Relaxed surfaces of MnNi (Pm-3m)

Miller indices refer to the conventional cell with roughly a = 2.9 Å. A slab's termination, or an adsorbate's site, needn't be the most stable one. Unless it was free, the lattice is the bulk crystal's, which may come from another functional.

A (110) slab with O added as an adsorbate (8 Mn, 8 Ni and 1 O atoms, net moment 35.1 μB), relaxed in RPBE with the first 8 atoms held:
17
Lattice="2.9544 4.1782 0 -2.9544 4.1782 0 0 0 20.5472" pbc="T T F"
Mn 0 2.089 5.836
Mn 0 6.267 5.836
Ni -1.477 4.178 6.042
Ni 1.477 4.178 6.042
Mn 0 0 7.994
Ni -1.477 2.089 7.955
Ni 1.477 2.089 7.955
Mn 0 4.178 7.994
Mn -0.021 2.064 10.041
Mn 0.021 6.242 10.041
Ni -1.477 4.172 10.059
Ni 1.477 4.157 10.14
Ni -1.477 6.218 11.93
Ni 1.477 6.022 12.065
Mn -0.04 4.054 12.243
Mn 0.04 8.233 12.243
O -1.477 3.353 13.242

A (110) slab with O added as an adsorbate (8 Mn, 8 Ni and 1 O atoms, net moment 35.4 μB), relaxed in RPBE with the first 8 atoms held:
17
Lattice="2.9544 4.1782 0 -2.9544 4.1782 0 0 0 20.5472" pbc="T T F"
Mn 0 2.089 5.836
Mn 0 6.267 5.836
Ni -1.477 4.178 6.042
Ni 1.477 4.178 6.042
Mn 0 0 7.994
Ni -1.477 2.089 7.955
Ni 1.477 2.089 7.955
Mn 0 4.178 7.994
Mn 0 2.089 10.049
Mn 0 6.267 10.049
Ni -1.477 4.178 10.12
Ni 1.477 4.178 10.072
Ni -1.477 2.126 12.025
Ni -1.477 6.231 12.025
Mn -2.925 4.178 12.225
Mn -0.029 4.178 12.225
O 1.477 4.178 13.295

A (110) slab (8 Mn and 8 Ni atoms, net moment 36.1 μB), relaxed in RPBE with the first 8 atoms held:
16
Lattice="2.9544 4.1782 0 -2.9544 4.1782 0 0 0 20.5472" pbc="T T F"
Mn 0 2.089 5.836
Mn 0 6.267 5.836
Ni -1.477 4.178 6.042
Ni 1.477 4.178 6.042
Mn 0 0 7.994
Ni -1.477 2.089 7.955
Ni 1.477 2.089 7.955
Mn 0 4.178 7.994
Mn 0 2.058 10.052
Ni -1.477 4.144 10.096
Ni 1.477 4.143 10.095
Mn 0 6.236 10.052
Ni -1.477 6.209 12.007
Ni 1.477 6.208 12.003
Mn -0.002 4.121 12.215
Mn 0.002 8.299 12.215
